Relaxed structures from a DFT study of an O vacancy in amorphous In-Ga-Zn oxide (In:Ga:Zn = 10:1:1)

They can include metastable forms and reference structures, such as a clean host or a free molecule. Learned potentials proposed many of the starting structures, and made any amorphous part.

A periodic cell (Ga6In60O104Zn6, charge +2), relaxed in r2SCAN:
176
Lattice="13.3636 0 0 0 13.3636 0 0 0 13.3636" pbc="T T T"
In 4.128 12.63 0.027
O 3.554 8.158 0.192
In 6.231 9.885 0.18
In 4.184 3.252 0.26
In 10.464 4.08 0.296
In 8.277 6.707 0.427
O 1.003 6.136 0.488
O 10.899 1.742 0.829
O 4.406 5.452 0.944
O 2.144 13.008 0.887
O 12.476 4.223 1.007
O 1.494 9.789 0.961
In 7.557 3.039 1.066
Zn 8.27 12.462 1.198
O 6.65 8.086 1.28
O 4.578 10.738 1.291
O 2.466 3.157 1.418
O 10.133 9.609 1.413
In 2.831 6.777 1.538
O 7.801 1.02 1.74
In 13.027 9.253 1.746
O 7.392 10.846 1.728
O 4.516 0.385 1.762
In 12.721 2.257 1.879
O 5.724 2.983 1.986
O 10.1 12.722 1.991
O 9.422 3.496 2.16
In 2.555 1.201 2.319
In 13.238 5.747 2.334
In 2.897 10.037 2.416
O 12.233 7.494 2.497
In 8.294 9.042 2.514
O 8.735 6.915 2.571
In 9.746 1.292 2.742
Zn 5.114 4.628 2.742
In 6.043 0.968 2.943
Zn 5.619 7.708 2.906
O 12.564 10.898 2.882
O 3.763 8.15 3.044
In 10.524 10.985 3.021
In 5.662 11.055 3.089
O 0.656 1.353 3.222
O 1.733 6.353 3.221
Zn 10.589 7.385 3.418
O 0.17 4.11 3.563
O 11.461 2.22 3.661
O 5.971 5.989 3.771
O 1.424 9.341 3.799
O 3.668 11.37 3.848
O 6.521 9.264 3.894
O 6.638 12.531 4.026
O 9.828 9.088 4.066
O 3.995 3.805 4.151
In 10.257 3.865 4.222
O 3.309 1.058 4.335
In 2.116 4.594 4.297
In 8.088 6.033 4.499
O 8.2 3.971 4.57
In 0.224 10.758 4.638
O 10.308 5.917 4.677
O 9.058 1.134 4.821
O 5.947 1.508 4.915
In 13.266 2.482 4.933
In 2.586 7.955 4.914
Ga 3.04 12.712 4.938
O 10.228 11.563 4.998
Ga 4.368 2.423 5.34
O 1.279 12.316 5.448
O 3.125 6.023 5.638
In 5.206 5.635 5.813
Ga 9.587 13.03 5.846
In 7.507 2.538 5.86
O 6.913 6.997 6.002
In 6.272 9.03 5.976
O 11.381 3.624 6.054
O 1.325 3.733 6.053
In 10.264 9.672 6.091
O 12.421 9.947 6.078
In 6.239 12.757 6.055
O 0.924 7.487 6.198
O 4.114 8.9 6.215
O 5.737 3.671 6.372
O 4.087 12.514 6.45
O 13.309 1.405 6.782
O 8.297 9.155 6.845
Ga 12.883 8.358 6.92
O 8.152 12.535 6.903
O 3.6 2.233 7.013
In 11.109 5.586 7.029
O 11.112 7.723 6.985
O 6.056 10.792 7.132
O 8.92 5.432 7.183
O 10.791 13.334 7.244
In 11.158 1.965 7.266
In 1.649 5.735 7.267
In 0.627 12.697 7.388
O 8.854 2.346 7.469
O 6.192 0.927 7.561
In 3.889 10.583 7.561
In 1.607 2.498 7.808
O 13.082 5.281 7.943
O 4.976 5.744 7.871
In 8.154 7.214 7.886
In 4.204 0.496 8.191
O 10.271 10.434 8.163
In 8.05 10.813 8.203
O 1.819 10.861 8.155
In 4.702 3.741 8.361
O 2.062 0.395 8.509
O 2.55 4.301 8.7
O 13.028 8.715 8.714
In 7.928 0.864 8.766
In 8.727 4.023 8.789
O 2.363 7.02 8.817
In 4.528 7.342 9.048
O 6.525 7.934 8.969
O 10.736 4.978 9.134
O 11.596 2.345 9.23
In 10.934 12.166 9.199
O 12.928 12.587 9.172
O 4.171 12.047 9.3
In 1.595 8.926 9.396
In 11.089 8.88 9.441
O 3.835 9.331 9.395
O 8.951 12.53 9.523
O 9.248 7.914 9.626
O 4.04 2.037 9.675
O 6.354 3.468 9.694
In 12.643 4.196 9.701
O 0.747 2.552 9.847
O 7.201 10.478 10.12
In 2.117 12.023 10.054
Zn 13.002 0.924 10.19
O 8.764 2.342 10.196
O 8.294 5.508 10.171
O 6.642 0.252 10.345
In 2.342 5.568 10.499
In 5.077 10.687 10.65
Ga 10.483 2.228 10.75
O 4.338 6.109 10.819
In 7.474 8.326 10.792
In 10.17 5.963 10.948
O 1.057 10.396 10.94
In 5.629 1.821 11.035
In 2.441 1.983 11.018
O 11.049 10.431 10.994
O 11.544 7.528 11.086
O 11.244 0.596 11.177
O 1.327 0.194 11.304
O 0.35 5.161 11.293
O 1.689 7.767 11.325
In 7.808 12.185 11.289
In 6.965 4.595 11.407
O 10.973 3.803 11.618
O 5.601 8.917 11.784
Zn 12.772 10.765 11.846
O 3.383 11.256 11.891
O 2.721 3.859 11.994
O 6.853 6.504 12.227
In 13.275 7.116 12.191
O 4.008 1.268 12.389
In 2.339 9.491 12.458
O 6.042 11.729 12.453
O 6.053 3.14 12.617
In 4.906 6.971 12.618
O 8.489 8.668 12.61
In 10.493 9.063 12.716
O 9.063 12.483 12.823
Ga 0.804 0.068 13.107
O 10.241 6.26 13.115
O 12.568 8.994 13.083
O 12.734 12.261 13.104
In 0.967 3.974 13.195
O 8.343 4.436 13.181
In 10.926 13.28 13.182
O 0.353 1.873 13.35

A periodic cell (Ga6In60O104Zn6, charge +2), relaxed in HSE06:
176
Lattice="13.3636 0 0 0 13.3636 0 0 0 13.3636" pbc="T T T"
In 4.071 12.61 0.035
O 3.76 8.097 0.074
In 6.076 9.843 0.188
In 4.142 3.353 0.309
In 10.495 3.846 0.27
O 0.981 6.153 0.475
In 8.285 6.798 0.532
O 10.985 1.705 0.869
O 2.093 12.947 0.905
In 7.531 2.907 0.995
O 12.505 4.184 1.012
O 4.291 5.447 1.044
O 1.623 9.331 1.031
Zn 8.253 12.443 1.173
O 6.645 8.133 1.284
O 4.495 10.751 1.292
O 2.446 3.094 1.418
O 10.015 9.647 1.386
In 2.796 6.923 1.487
O 7.3 10.857 1.692
O 4.507 0.363 1.766
O 7.771 0.941 1.784
In 13.086 9.152 1.785
In 12.787 2.245 1.895
O 5.771 2.994 2.028
O 10.091 12.735 1.959
O 9.357 3.465 2.134
In 2.561 1.171 2.319
In 13.259 5.725 2.322
O 12.205 7.442 2.489
In 2.859 10.067 2.483
O 8.688 7.027 2.636
In 8.238 9.135 2.568
In 9.748 1.311 2.709
Zn 5.119 4.641 2.765
O 12.606 10.839 2.828
Zn 5.604 7.72 2.923
In 10.573 11.008 2.949
In 6.013 0.989 2.967
O 3.752 8.2 3.053
In 5.613 11.103 3.062
O 0.673 1.341 3.246
O 1.738 6.386 3.184
Zn 10.565 7.436 3.439
O 11.472 2.279 3.645
O 0.226 4.124 3.571
O 5.962 6.013 3.805
O 3.632 11.426 3.837
O 6.473 9.323 3.891
O 1.406 9.393 3.865
O 9.848 9.183 4.041
O 6.548 12.556 4.032
O 3.996 3.832 4.191
In 10.236 3.894 4.177
O 3.32 1.067 4.343
In 2.139 4.66 4.307
In 8.076 6.07 4.513
O 8.202 4.029 4.58
O 10.284 5.931 4.626
In 0.175 10.817 4.639
O 9.046 1.188 4.751
In 13.289 2.52 4.93
In 2.586 7.995 4.939
O 10.416 11.643 4.923
O 5.944 1.526 4.953
Ga 3.024 12.739 4.969
Ga 4.36 2.443 5.365
O 1.263 12.328 5.48
O 3.131 6.073 5.652
Ga 9.578 13.059 5.705
In 7.507 2.586 5.822
In 5.205 5.648 5.846
O 11.353 3.7 6.031
O 6.889 7.058 5.99
In 6.239 9.082 5.962
O 1.353 3.769 6.056
In 10.294 9.763 6.061
O 12.45 10.03 6.138
In 6.218 12.763 6.063
O 4.097 8.969 6.198
O 0.956 7.546 6.255
O 5.736 3.687 6.404
O 4.064 12.512 6.475
O 8.172 12.38 6.643
O 13.31 1.462 6.775
O 11.148 7.76 6.844
O 8.309 9.242 6.759
Ga 12.889 8.411 6.933
O 3.606 2.237 7.043
In 11.157 5.652 7.001
O 10.743 0.089 7.104
O 8.958 5.563 7.131
In 11.135 2.058 7.229
O 6.027 10.8 7.158
In 1.666 5.77 7.295
In 0.625 12.737 7.402
O 8.788 2.45 7.457
O 6.184 0.808 7.645
In 3.887 10.588 7.598
In 1.608 2.533 7.813
In 8.193 7.348 7.781
O 13.097 5.293 7.942
O 4.963 5.745 7.897
In 8.033 10.899 8.122
In 4.169 0.49 8.209
O 10.258 10.482 8.161
O 1.835 10.849 8.225
In 4.705 3.747 8.408
O 2.044 0.386 8.518
In 8.802 4.211 8.712
O 2.554 4.324 8.714
O 2.394 7.049 8.841
O 12.999 8.694 8.753
In 7.812 1.138 8.905
O 6.563 7.959 8.922
In 10.825 12.336 8.931
O 10.744 5.088 9.121
In 4.582 7.333 9.108
O 12.811 12.638 9.094
O 11.564 2.387 9.185
In 1.588 8.925 9.412
O 3.884 9.323 9.426
O 4.189 12.053 9.358
O 8.871 12.685 9.402
O 9.296 7.983 9.491
In 11.104 8.949 9.516
O 3.95 2.023 9.69
O 6.317 3.336 9.728
In 12.634 4.229 9.709
O 0.716 2.555 9.83
O 8.811 2.591 10.117
O 7.25 10.534 10.065
In 2.159 11.998 10.097
Zn 12.94 0.936 10.172
O 8.265 5.555 10.271
O 6.734 0.405 10.539
In 2.363 5.586 10.512
Ga 10.484 2.343 10.747
In 7.609 8.451 10.655
In 5.112 10.625 10.656
O 4.338 6.137 10.849
In 2.354 1.972 11.038
In 10.172 5.905 11.043
O 1.081 10.384 10.979
In 5.446 1.787 11.115
O 11.032 10.388 11.084
O 11.188 0.711 11.201
O 11.468 7.502 11.219
O 1.275 0.153 11.281
O 0.388 5.2 11.271
O 1.666 7.771 11.327
In 7.828 12.215 11.257
O 11.183 3.868 11.543
In 7.284 4.207 11.453
O 5.809 8.76 11.756
Zn 12.787 10.774 11.857
O 3.415 11.163 11.924
O 2.697 3.843 12.006
In 13.27 7.13 12.198
O 3.87 1.162 12.382
O 6.041 11.638 12.397
O 8.62 8.387 12.482
In 2.408 9.398 12.46
O 5.928 3.081 12.661
O 8.669 3.245 12.743
In 5.099 6.771 12.66
In 10.494 9.164 12.749
O 9.089 12.371 12.799
O 6.857 5.765 12.853
Ga 0.785 0.067 13.099
O 12.567 9.004 13.14
O 12.7 12.286 13.089
In 10.893 13.295 13.147
In 0.945 3.989 13.175
O 9.998 5.873 13.19
O 0.378 1.873 13.331

A periodic cell (Ga6In60O104Zn6), relaxed in r2SCAN:
176
Lattice="13.3636 0 0 0 13.3636 0 0 0 13.3636" pbc="T T T"
O 0.324 1.868 0.014
In 4.193 12.649 0.03
In 4.185 3.322 0.16
In 6.291 9.928 0.216
In 10.496 3.86 0.303
O 3.448 8.136 0.275
In 8.182 6.818 0.401
In 7.52 3.137 0.554
O 0.895 6.145 0.58
O 2.234 13.061 0.843
O 10.946 1.745 0.942
O 4.251 5.478 0.935
O 1.449 9.864 0.948
O 12.447 4.217 1.081
O 2.491 3.081 1.347
O 7.226 5.111 1.256
O 6.535 8.079 1.276
O 4.548 10.672 1.27
Zn 8.353 12.456 1.264
O 7.903 1.005 1.647
In 2.667 6.741 1.611
In 12.901 9.415 1.581
O 10.075 9.802 1.551
O 5.701 2.862 1.72
O 7.392 10.874 1.779
O 4.614 0.108 1.922
In 12.824 2.269 1.968
O 10.156 12.796 2.046
O 12.251 7.624 2.225
In 2.659 1.187 2.32
O 9.496 3.649 2.306
In 2.895 9.927 2.417
O 8.889 7.079 2.48
Zn 5.131 4.567 2.558
In 13.033 5.727 2.577
In 8.263 9.105 2.696
In 6.179 1.027 2.832
In 9.736 1.421 2.777
O 12.588 10.962 2.911
Zn 5.611 7.676 2.971
In 5.582 11.206 3.036
O 3.734 8.042 3.091
O 0.722 1.125 3.188
In 7.989 5.283 3.166
In 10.557 11.086 3.155
O 1.615 6.333 3.359
Zn 10.688 7.472 3.353
O 0.386 3.854 3.45
O 5.963 5.894 3.731
O 11.551 2.163 3.784
O 1.496 9.308 3.891
O 6.434 9.329 3.89
O 3.615 11.322 3.856
O 3.993 3.703 3.983
O 11.389 5.779 3.968
O 6.686 12.544 4.046
O 9.896 9.097 4.131
In 10.556 3.963 4.329
In 2.181 4.573 4.333
O 3.309 1.036 4.361
In 0.259 10.707 4.645
O 9.051 1.139 4.834
O 6.031 1.588 4.804
O 8.502 4.164 4.778
In 0.107 2.284 4.891
Ga 3.017 12.683 4.931
In 2.594 7.884 4.984
O 10.201 11.565 5.113
Ga 4.415 2.42 5.262
O 1.258 12.307 5.467
O 3.21 5.957 5.72
In 7.589 2.61 5.782
In 5.348 5.686 5.843
Ga 9.584 13.069 5.903
In 6.248 9.073 5.985
In 6.24 12.761 6.043
O 1.302 3.75 6.096
O 6.776 7.113 6.137
O 12.423 9.88 6.058
O 11.393 3.731 6.248
In 10.269 9.628 6.165
O 5.743 3.674 6.272
O 0.937 7.419 6.29
O 4.068 8.875 6.321
O 4.071 12.501 6.442
O 13.342 1.377 6.793
O 3.583 2.226 6.945
O 8.303 9.17 6.898
O 11.146 7.648 7.044
Ga 12.886 8.327 6.953
O 8.145 12.57 6.963
O 6.053 10.819 7.155
In 11.194 1.985 7.289
O 9.029 5.451 7.317
In 1.608 5.672 7.331
O 10.794 13.358 7.292
O 8.835 2.325 7.449
In 11.163 5.547 7.389
In 0.638 12.671 7.416
O 6.146 0.912 7.535
In 3.873 10.598 7.579
In 1.576 2.509 7.863
In 8.05 7.166 7.875
O 5.103 5.684 8.006
In 4.185 0.492 8.178
In 4.652 3.661 8.21
O 13.109 5.216 8.229
O 10.3 10.41 8.216
In 8.065 10.807 8.237
O 1.813 10.881 8.177
O 2.066 0.409 8.521
In 7.919 0.81 8.704
O 2.58 4.285 8.726
O 13.029 8.783 8.729
In 8.628 3.954 8.823
O 2.365 6.996 8.871
In 4.488 7.394 8.954
O 6.48 7.988 9.023
O 12.959 12.569 9.205
O 11.639 2.217 9.274
O 4.175 12.054 9.304
In 10.948 12.162 9.268
O 6.375 3.419 9.443
O 10.651 4.814 9.373
In 1.58 8.916 9.448
O 3.795 9.348 9.431
In 11.106 8.859 9.543
O 8.946 12.507 9.553
O 4.074 2.027 9.678
O 9.217 7.932 9.709
O 0.775 2.538 9.909
In 12.575 4.113 9.996
O 8.071 5.556 10.002
In 2.129 12.035 10.072
Zn 13.021 0.9 10.223
O 8.764 2.24 10.17
O 7.19 10.524 10.165
O 6.666 0.269 10.366
In 2.328 5.583 10.558
Ga 10.465 2.084 10.748
In 5.076 10.718 10.672
In 6.245 5.071 10.779
In 7.414 8.408 10.832
In 9.925 6.11 10.868
O 4.387 6.175 10.892
O 11.628 7.306 10.941
O 11.053 10.556 10.928
In 5.744 1.927 10.987
In 2.495 1.982 11.046
O 1.089 10.411 10.963
O 11.191 0.427 11.205
O 1.361 0.203 11.336
In 7.842 12.236 11.34
O 0.381 5.162 11.423
O 1.629 7.777 11.381
O 11.211 3.452 11.715
Zn 12.802 10.783 11.832
O 5.53 8.989 11.86
O 3.405 11.292 11.899
O 2.709 3.88 11.98
O 6.855 6.62 12.101
O 5.971 3.561 12.299
In 13.186 7.145 12.282
O 4.153 1.321 12.405
In 2.376 9.506 12.483
O 6.101 11.793 12.508
O 8.431 8.833 12.667
In 10.194 9.901 12.837
O 9.792 5.765 12.927
In 4.977 7.043 12.86
O 9.267 12.012 12.862
O 12.296 9.151 12.963
Ga 0.829 0.091 13.143
O 12.77 12.256 13.151
In 0.942 4.007 13.272
In 10.973 13.302 13.28

A periodic cell (Ga6In60O104Zn6), relaxed in HSE06:
176
Lattice="13.3636 0 0 0 13.3636 0 0 0 13.3636" pbc="T T T"
O 0.324 1.882 0.014
In 4.188 12.659 0.021
In 4.179 3.304 0.152
In 6.266 9.934 0.236
In 10.466 3.844 0.306
O 3.448 8.137 0.264
In 8.175 6.805 0.412
In 7.538 3.159 0.474
O 0.898 6.141 0.55
O 2.23 13.072 0.815
O 4.24 5.488 0.917
O 10.96 1.736 0.955
O 1.46 9.844 0.981
O 12.447 4.212 1.072
O 2.496 3.065 1.324
O 7.229 5.112 1.279
O 6.598 8.125 1.317
O 4.551 10.682 1.294
Zn 8.373 12.444 1.283
In 2.665 6.74 1.593
In 12.909 9.402 1.586
O 10.049 9.822 1.556
O 7.91 0.956 1.717
O 5.718 2.869 1.673
O 7.383 10.874 1.791
O 4.597 0.162 1.881
In 12.818 2.277 1.966
O 10.183 12.792 2.05
O 12.27 7.619 2.229
In 2.657 1.183 2.303
O 9.558 3.656 2.366
In 2.906 9.924 2.439
Zn 5.163 4.571 2.532
O 8.896 7.069 2.489
In 13.031 5.716 2.568
In 8.264 9.093 2.683
In 6.164 1.041 2.813
In 9.741 1.426 2.776
O 12.585 10.916 2.935
Zn 5.617 7.668 2.972
O 3.732 8.039 3.084
In 5.596 11.179 3.056
O 0.73 1.134 3.165
In 8.019 5.265 3.16
In 10.562 11.085 3.157
O 1.614 6.319 3.321
Zn 10.695 7.464 3.347
O 0.399 3.851 3.448
O 5.983 5.889 3.737
O 11.575 2.161 3.801
O 3.62 11.34 3.837
O 1.523 9.323 3.924
O 6.443 9.329 3.906
O 3.99 3.721 3.98
O 11.416 5.775 3.966
O 9.889 9.1 4.129
O 6.604 12.561 4.077
In 10.582 3.966 4.33
In 2.181 4.583 4.323
O 3.312 1.029 4.351
In 0.259 10.691 4.662
O 9.063 1.145 4.828
O 6.051 1.648 4.765
O 8.528 4.202 4.798
In 0.133 2.27 4.866
Ga 3.023 12.68 4.93
In 2.6 7.892 4.992
O 10.196 11.564 5.111
Ga 4.422 2.429 5.244
O 1.264 12.283 5.48
O 3.196 5.972 5.697
In 7.603 2.639 5.753
In 5.338 5.684 5.83
Ga 9.572 13.073 5.892
In 6.23 9.08 5.981
O 1.313 3.745 6.08
O 12.418 9.869 6.061
In 6.231 12.736 6.07
O 6.727 7.133 6.183
In 10.266 9.626 6.157
O 5.746 3.685 6.272
O 11.341 3.744 6.276
O 0.954 7.438 6.316
O 4.056 8.917 6.294
O 4.06 12.483 6.451
O 13.352 1.381 6.769
O 3.596 2.222 6.934
O 8.3 9.174 6.906
O 11.153 7.634 7.024
Ga 12.881 8.323 6.966
O 8.142 12.553 6.953
O 6.048 10.802 7.167
O 10.758 0.026 7.29
In 11.207 1.992 7.286
In 1.61 5.679 7.328
O 8.785 2.342 7.444
O 9.014 5.48 7.374
In 11.153 5.553 7.405
In 0.659 12.673 7.42
O 6.134 0.862 7.554
In 3.864 10.591 7.591
In 1.585 2.509 7.837
In 8.049 7.2 7.872
O 5.013 5.688 7.963
In 4.175 0.483 8.172
In 4.654 3.662 8.191
O 13.113 5.214 8.21
O 10.295 10.396 8.215
In 8.065 10.811 8.234
O 1.82 10.885 8.206
O 2.069 0.408 8.513
In 7.923 0.817 8.701
O 2.575 4.277 8.704
O 13.018 8.775 8.745
In 8.636 3.962 8.834
O 2.348 6.985 8.905
In 4.478 7.37 8.975
O 6.485 7.88 9.098
In 10.929 12.154 9.24
O 12.92 12.586 9.159
O 11.644 2.233 9.264
O 4.178 12.048 9.321
O 6.346 3.449 9.444
O 10.676 4.833 9.377
O 3.803 9.329 9.42
In 1.566 8.911 9.474
O 8.934 12.497 9.543
In 11.097 8.858 9.566
O 4.067 2.019 9.659
O 9.224 7.91 9.715
O 0.784 2.535 9.877
In 12.588 4.114 9.975
O 8.79 2.244 10.129
O 8.119 5.474 10.119
In 2.149 12.03 10.084
Zn 13.01 0.902 10.2
O 7.184 10.511 10.154
O 6.713 0.312 10.398
In 2.333 5.524 10.527
Ga 10.473 2.111 10.747
In 5.076 10.695 10.679
In 6.26 5.07 10.804
O 4.373 6.147 10.883
In 9.956 6.089 10.903
In 7.432 8.399 10.855
O 11.044 10.552 10.929
In 5.723 1.937 10.968
In 2.492 1.974 11.021
O 11.627 7.319 10.974
O 1.09 10.435 10.97
O 11.182 0.456 11.212
O 1.362 0.205 11.316
In 7.835 12.226 11.334
O 0.4 5.165 11.393
O 1.616 7.827 11.401
O 11.214 3.479 11.71
Zn 12.793 10.797 11.834
O 5.548 8.991 11.875
O 3.414 11.273 11.911
O 2.687 3.854 11.97
O 6.823 6.624 12.133
O 5.913 3.566 12.272
In 13.203 7.138 12.269
O 4.143 1.31 12.371
In 2.356 9.523 12.507
O 6.096 11.776 12.495
O 8.471 8.801 12.654
In 4.933 7.034 12.817
In 10.197 9.898 12.849
O 9.263 12.018 12.852
O 9.801 5.779 12.957
O 12.292 9.177 12.981
Ga 0.824 0.112 13.126
O 12.761 12.288 13.135
In 0.935 4.003 13.264
In 10.963 13.314 13.274

A periodic cell (Ga6In60O104Zn6), relaxed in r2SCAN:
176
Lattice="13.3636 0 0 0 13.3636 0 0 0 13.3636" pbc="T T T"
In 4.205 12.615 0.032
In 4.279 3.331 0.2
O 3.467 8.149 0.235
In 6.381 10.016 0.159
In 10.756 3.528 0.33
O 0.925 6.115 0.573
In 8.187 6.399 0.648
O 2.212 12.997 0.79
O 4.344 5.528 0.915
O 1.451 9.869 0.908
O 11.287 1.546 0.982
In 7.637 3.275 1.018
O 12.622 4.031 1.14
Zn 8.294 12.573 1.193
O 6.731 8.166 1.278
O 4.611 10.662 1.317
O 2.56 3.15 1.379
O 10.083 9.722 1.46
In 2.718 6.757 1.568
In 12.962 9.354 1.61
O 7.917 1.131 1.74
O 5.684 2.867 1.818
O 7.42 10.974 1.791
O 4.568 0.157 1.919
O 7.168 5.121 1.956
O 10.134 12.704 2.037
In 2.62 1.181 2.215
In 13.128 2.068 2.195
O 9.57 3.316 2.19
O 12.301 7.579 2.276
In 2.857 10.054 2.388
In 13.123 5.678 2.514
Zn 5.245 4.679 2.581
In 8.298 9.129 2.587
O 8.895 7.061 2.69
In 9.887 1.277 2.793
Zn 5.521 7.893 2.813
In 6.147 1.033 2.865
O 12.592 10.926 2.904
O 3.665 8.171 3.01
In 10.556 10.995 3.103
In 5.596 11.219 3.066
O 1.678 6.329 3.325
Zn 10.745 7.422 3.384
O 0.536 3.832 3.499
O 11.634 2.246 3.821
O 5.563 6.194 3.838
O 3.556 11.421 3.843
O 11.447 5.651 3.878
O 1.478 9.342 3.877
O 6.497 9.355 3.865
In 7.652 5.96 3.953
O 4.125 3.781 4.063
In 10.31 3.983 4.09
O 9.946 9.075 4.108
O 6.684 12.583 4.051
O 3.149 1.118 4.324
In 2.31 4.613 4.333
O 8.351 4.185 4.689
In 0.254 10.711 4.673
O 9.114 1.211 4.845
O 5.99 1.563 4.867
In 2.61 7.917 4.932
O 10.089 11.524 5.042
Ga 2.918 12.757 4.952
In 13.018 3.187 5.248
Ga 4.386 2.422 5.277
O 1.081 12.461 5.369
In 7.552 2.632 5.805
O 3.174 6.035 5.755
Ga 9.625 13.071 5.832
In 5.243 5.721 5.925
O 7.016 6.957 5.916
In 6.337 9.002 5.929
O 12.381 9.886 6.047
In 10.257 9.637 6.145
In 6.228 12.796 6.051
O 11.198 3.837 6.158
O 1.372 3.984 6.16
O 4.205 8.806 6.225
O 5.771 3.706 6.338
O 0.94 7.461 6.272
O 4.051 12.514 6.389
O 13.19 1.816 6.801
Ga 12.894 8.359 6.947
O 8.31 9.129 6.892
O 11.1 0.018 6.953
O 3.584 2.28 6.957
O 6.096 10.821 7.017
O 8.206 12.667 6.958
O 11.134 7.652 7.073
In 0.046 13.116 7.079
In 10.971 2.057 7.268
O 9.023 5.39 7.383
In 1.624 5.755 7.376
O 8.783 2.322 7.492
In 11.135 5.577 7.509
In 3.925 10.532 7.51
O 6.086 0.877 7.596
In 1.601 2.569 7.873
In 8.1 7.135 7.91
O 5.149 5.705 8.01
O 1.855 10.539 7.978
O 1.861 0.37 8.143
In 4.059 0.477 8.149
O 13.082 5.144 8.204
O 10.306 10.399 8.218
In 8.07 10.85 8.166
In 4.685 3.656 8.294
O 2.628 4.308 8.747
O 13.056 8.696 8.733
In 7.849 0.769 8.778
O 2.449 6.965 8.901
In 8.629 3.931 8.952
O 6.556 7.988 8.972
O 12.941 12.52 9.03
In 4.582 7.363 9.066
O 11.591 2.194 9.203
O 3.971 12.031 9.216
In 1.651 8.867 9.386
O 3.898 9.31 9.405
O 10.629 4.825 9.507
In 11.136 8.783 9.488
In 10.982 12.011 9.507
O 8.982 12.465 9.541
O 6.345 3.397 9.587
In 1.791 11.978 9.584
O 3.976 1.952 9.709
O 9.217 7.949 9.738
O 0.777 2.515 9.855
O 6.991 10.607 9.946
In 12.581 4.064 10.018
O 8.064 5.563 10.069
Zn 13.075 0.867 10.163
O 8.795 2.181 10.191
O 6.661 0.207 10.415
In 2.421 5.537 10.585
In 4.966 10.796 10.646
Ga 10.504 1.953 10.711
In 7.423 8.572 10.803
O 4.515 6.122 10.907
O 11.693 7.2 10.864
O 1.093 10.369 10.858
In 5.677 1.833 11.047
In 9.853 6.181 11
O 11.097 10.399 10.989
O 1.399 0.015 11.104
O 11.311 0.304 11.1
In 6.382 4.965 11.055
In 2.403 1.948 11.183
In 7.857 12.043 11.346
O 0.442 5.103 11.412
O 1.71 7.731 11.356
O 11.347 3.247 11.715
O 5.562 8.998 11.826
Zn 12.854 10.642 11.868
O 2.851 3.925 11.986
O 3.425 11.224 11.99
In 13.268 7.083 12.207
O 6.937 6.624 12.272
O 8.282 9.871 12.277
In 2.379 9.504 12.431
O 4.134 1.322 12.471
O 6.143 3.407 12.47
O 6.042 11.843 12.485
O 0.802 1.891 12.786
In 5.007 7.117 12.803
O 9.693 7.216 12.834
In 10.24 9.239 12.787
O 9.068 12.796 12.814
Ga 0.914 0.018 12.938
O 12.413 8.996 12.974
O 8.945 4.452 13.128
O 12.845 12.2 13.078
In 11.031 13.172 13.24
In 1.056 3.967 13.271
